Relaxed structures: Co2Si on ZnS(110)

The contact is strained to fit the semiconductor's face, in one or more orientations, and the learned potential PET-MAD chose the terminations. DFT then relaxed each cell, with the semiconductor's middle held.

A periodic cell with two interfaces (Co63S43Si32Zn40), relaxed in r2SCAN:
178
Lattice="3.8099 5.388 0 -7.6198 5.388 0 -0.4366 3.0767 42.6709" pbc="T T T"
Zn -1.905 2.694 0
Zn 1.905 2.694 0
S -3.81 4.041 0
S 0 4.041 0
Zn -1.905 8.082 0
S -3.81 9.429 0
Zn -3.81 5.388 1.905
Zn 0 5.388 1.905
S -5.715 6.735 1.905
S -1.905 6.735 1.905
S 1.905 6.735 1.905
Zn -3.81 10.776 1.905
Zn -1.905 2.694 3.81
S -3.81 4.041 3.81
S 0 4.041 3.81
Zn -5.715 8.082 3.81
Zn -1.905 8.082 3.81
S -3.81 9.429 3.81
Zn -3.818 5.406 5.696
Zn 0.021 5.362 5.737
S -1.891 6.719 5.696
S 1.902 6.742 5.72
Zn -3.814 10.792 5.697
S -5.717 6.757 5.757
Zn -1.9 8.117 7.546
S -3.795 4.038 7.588
S -3.805 9.438 7.599
Zn -1.91 2.631 7.691
S -0.007 4.017 7.656
Zn -5.706 8.089 7.714
Zn -3.829 5.466 9.379
S -1.872 6.732 9.433
Zn -3.862 10.962 9.355
Zn 0.116 5.444 9.483
S 1.895 6.835 9.64
S -5.705 6.748 9.664
Zn -2.037 8.143 11.191
S -4.004 9.467 11.249
S -3.582 4.346 11.514
S -0.179 4.143 11.599
Zn -5.694 6.91 12.17
Co -1.922 4.089 12.895
Co -4.149 10.907 12.986
Co -0.438 8.361 13.054
Co -3.541 8.302 13.229
Co 0.139 2.826 13.336
Co 0.225 5.5 13.274
Si -1.833 6.637 13.338
Co -3.855 5.498 13.356
Si 1.752 7.204 13.357
Si -5.591 9.362 13.465
Si -2.131 10.094 13.582
Si -7.266 6.61 15.022
Si -3.476 3.946 15.093
Si 0.132 4.262 15.231
Co -1.807 5.446 15.241
Co 1.944 5.609 15.194
Si -3.694 6.958 15.174
Co 0.086 7.063 15.233
Co -1.881 8.271 15.201
Co -5.617 8.128 15.322
Co -3.734 9.737 15.305
Co -1.433 2.726 15.389
Co -5.247 5.43 15.553
Co 0.234 2.988 17.225
Co 0.165 5.484 17.162
Co 3.26 6.133 17.183
Si -1.644 6.825 17.157
Co -3.648 8.142 17.178
Co -0.58 8.815 17.195
Si -5.442 9.524 17.195
Co -1.856 4.133 17.345
Co -3.565 5.678 17.261
Si 1.363 7.353 17.253
Si -2.487 10.023 17.341
Co -5.664 6.82 17.424
Si -0.12 4.321 19.134
Co 0.031 7.137 19.123
Co -1.311 2.441 19.187
Si -3.237 3.934 19.153
Co -5.133 5.127 19.236
Co 1.779 5.538 19.158
Co -1.891 5.729 19.204
Si -7.061 6.604 19.198
Si -3.943 7.011 19.186
Co -2.052 8.223 19.176
Co -5.72 8.411 19.227
Co -3.796 9.811 19.178
Co 0.011 5.521 21.048
Co -0.504 8.785 21.049
Co 0.163 2.978 21.135
Co -1.901 4.108 21.132
Si -1.753 6.918 21.125
Si 1.397 7.285 21.078
Co -3.83 8.24 21.105
Co -4.32 11.449 21.114
Co -3.643 5.696 21.177
Co -5.723 6.788 21.188
Si -5.59 9.593 21.154
Si -2.411 9.978 21.167
Co 1.765 5.555 22.942
Co 0.01 7.129 22.91
Co -2.062 8.296 22.896
Si -3.32 3.938 23.04
Si -0.154 4.344 23.002
Co -1.394 2.487 23.056
Si -3.93 7.071 23.081
Co -3.795 9.843 23.089
Co -5.19 5.221 23.203
Co -1.956 5.757 23.166
Si -7.141 6.635 23.152
Co -5.734 8.392 23.186
Co 0.219 5.58 24.836
Co -0.778 8.57 24.841
Co -0.019 3.018 25.024
Si 1.303 7.469 24.985
Co -3.6 8.297 24.971
Co -4.592 11.371 25.025
Co -2.039 4.27 25.051
Co -3.901 5.689 25.188
Co -5.846 6.965 25.243
Si -5.611 9.375 25.328
Si -2.407 10.134 25.301
Si -1.859 6.662 25.375
Si -0.382 4.658 26.769
Si 0.063 9.337 26.794
Co -0.107 7.076 26.871
Si -4.126 7.311 27.01
Co 2.267 8.093 26.991
Si -3.64 11.895 27.012
Co -2.067 8.384 27.053
Co 1.704 5.531 27.2
Co -2.419 5.58 27.374
Co -6.339 8.413 27.381
Co -1.616 10.909 27.364
Co -3.952 9.624 27.601
S 1.186 7.105 28.582
S -5.643 9.677 28.998
S -2.252 9.654 29.036
Zn -1.321 7.234 29.16
Zn -0.409 3.151 29.29
S -2.001 4.851 29.488
S -4.249 7.173 31.108
Zn -2.224 11.164 31.202
S -4.161 12.512 31.152
Zn 1.468 5.931 31.276
S -0.484 7.162 31.386
Zn -2.449 5.854 31.532
Zn -4.269 8.399 33.039
Zn -0.403 3.072 33.106
S -6.138 9.828 33.071
S -2.388 9.821 33.1
Zn -0.477 8.529 33.231
S -2.332 4.376 33.258
Zn 1.466 5.767 35.016
S -4.256 7.127 35.025
Zn -2.345 11.156 35.022
S -4.243 12.508 35.021
Zn -2.347 5.787 35.107
S -0.44 7.117 35.084
Zn -0.434 3.07 36.943
Zn -4.251 8.46 36.941
S -6.153 9.816 36.935
S -2.346 9.818 36.942
S -2.342 4.416 36.981
Zn -0.442 8.472 36.972
Zn -2.342 5.771 38.861
Zn 1.468 5.771 38.861
S -4.247 7.118 38.861
S -0.437 7.118 38.861
Zn -2.342 11.159 38.861
S -4.247 12.506 38.861
Zn -0.437 3.077 40.766
S -2.342 4.424 40.766
Zn -4.247 8.465 40.766
Zn -0.437 8.465 40.766
S -6.151 9.812 40.766
S -2.342 9.812 40.766
